Relaxed surfaces of HfSn2S4 (Pnma)

Miller indices refer to the conventional cell with roughly a = 12.3 Å, b = 3.8 Å, c = 14.7 Å. A slab's termination, or an adsorbate's site, needn't be the most stable one. Unless it was free, the lattice is the bulk crystal's, which may come from another functional.

A (001) slab (4 Hf, 16 S and 8 Sn atoms), relaxed in r2SCAN:
28
Lattice="3.7817 0 0 0 12.313 0 0 0 31.6417" pbc="T T F"
Sn 0.945 7.865 7.669
S 2.836 9.445 8.46
S 0.945 6.738 9.957
Sn 0.945 12.037 10.068
Hf 2.836 8.295 10.771
S 2.836 0.867 11.346
S 0.945 9.848 11.563
S 0.945 3.745 12.594
S 2.836 7.164 13.021
Hf 2.836 2.276 13.487
Sn 0.945 5.851 14.21
S 0.945 0.769 14.422
Sn 2.836 10.306 14.882
S 2.836 3.506 15.69
S 0.945 8.807 15.951
Sn 0.945 2.007 16.76
S 2.836 11.544 17.219
Sn 2.836 6.462 17.432
Hf 0.945 10.037 18.155
S 0.945 5.149 18.621
S 2.836 8.568 19.047
S 2.836 2.465 20.079
S 0.945 11.446 20.296
Hf 0.945 4.018 20.87
Sn 2.836 0.276 21.573
S 2.836 5.575 21.684
S 0.945 2.868 23.182
Sn 2.836 4.448 23.973

A (101) slab (8 Hf, 32 S and 16 Sn atoms), relaxed in r2SCAN:
56
Lattice="3.7817 0 0 0 19.2096 0 0 0 34.3703" pbc="T T F"
S 2.836 1.41 7.78
Sn 0.945 16.302 8.847
Sn 2.836 6.032 8.917
S 0.945 4.334 8.999
Hf 0.945 1.799 9.265
S 0.945 8.922 9.758
S 0.945 18.545 10.148
S 2.836 15.269 10.243
Sn 2.836 10.652 10.323
S 2.836 2.104 11.164
S 2.836 6.387 11.573
Sn 2.836 18.843 12.002
Hf 0.945 8.012 12.114
S 0.945 12.874 12.144
S 2.836 9.691 12.722
Hf 2.836 14.531 12.719
Sn 0.945 3.605 13.293
S 0.945 16.156 13.305
S 0.945 1.094 14.095
S 0.945 7.178 14.522
Sn 0.945 11.859 14.616
S 2.836 13.633 15.072
S 2.836 3.857 15.195
Hf 2.836 1.452 15.815
Sn 0.945 16.37 16.01
S 2.836 18.099 16.176
Sn 2.836 6.986 16.253
S 2.836 9.623 16.847
S 0.945 1.695 17.523
Sn 0.945 4.332 18.118
S 0.945 12.427 18.194
Sn 2.836 14.157 18.361
Hf 0.945 9.865 18.555
S 0.945 7.46 19.175
S 0.945 16.894 19.298
S 2.836 4.139 19.848
Sn 2.836 18.668 19.755
S 2.836 10.223 20.275
Sn 2.836 7.712 21.077
S 2.836 14.371 21.065
S 0.945 1.626 21.649
Hf 0.945 15.996 21.652
S 2.836 17.653 22.226
Hf 2.836 3.305 22.257
Sn 0.945 11.684 22.368
S 0.945 4.93 22.798
S 0.945 9.213 23.207
Sn 0.945 0.665 24.047
S 0.945 15.258 24.127
S 2.836 11.982 24.222
S 2.836 2.395 24.612
Hf 2.836 9.518 25.106
S 2.836 6.983 25.372
Sn 0.945 5.285 25.453
Sn 2.836 14.225 25.523
S 0.945 9.907 26.59

A (201) slab (8 Hf, 32 S and 16 Sn atoms), relaxed in r2SCAN with the first 22 atoms held:
56
Lattice="3.7817 0 0 0 31.9564 0 0 0 27.0745" pbc="T T F"
S 2.836 5.673 11.146
S 0.945 9.032 11.509
Sn 2.836 28.184 11.538
Hf 2.836 16.628 11.905
Sn 2.836 21.127 12.037
S 2.836 23.781 12.273
S 0.945 2.916 12.579
Sn 0.945 13.51 12.928
S 0.945 18.03 12.94
Sn 2.836 8.385 13.133
S 0.945 30.49 13.181
Sn 0.945 5.221 13.942
S 2.836 15.072 13.893
Sn 2.836 0.096 14.147
S 2.836 27.533 14.134
S 2.836 10.69 14.495
S 0.945 21.781 14.801
Sn 0.945 24.435 15.037
Hf 0.945 28.934 15.169
Sn 0.945 17.378 15.537
S 2.836 4.574 15.566
S 0.945 7.933 15.928
S 0.945 12.043 7.378
Sn 2.836 13.502 8.383
S 2.836 9.101 8.532
Sn 0.945 19.417 8.616
S 2.836 24.334 8.877
S 0.945 3.382 9.135
Hf 0.945 10.464 9.346
Sn 0.945 6.105 9.393
S 2.836 18.222 9.871
S 0.945 21.502 10.213
Hf 0.945 24.133 10.404
Sn 0.945 30.88 10.391
S 2.836 12 10.479
S 2.836 0.577 10.686
Hf 2.836 3.21 10.835
S 0.945 26.681 10.829
S 0.945 15.24 10.908
Hf 0.945 10.397 16.24
S 2.836 18.881 16.246
S 2.836 30.323 16.167
S 0.945 13.029 16.388
S 0.945 1.606 16.596
Sn 2.836 14.682 16.683
Hf 2.836 21.43 16.671
S 2.836 24.061 16.862
S 0.945 27.341 17.204
Hf 2.836 3.142 17.728
Sn 2.836 7.501 17.681
S 2.836 10.225 17.94
S 0.945 21.228 18.198
S 0.945 4.505 18.542
Sn 2.836 26.146 18.459
Sn 0.945 0.104 18.692
S 2.836 1.563 19.697
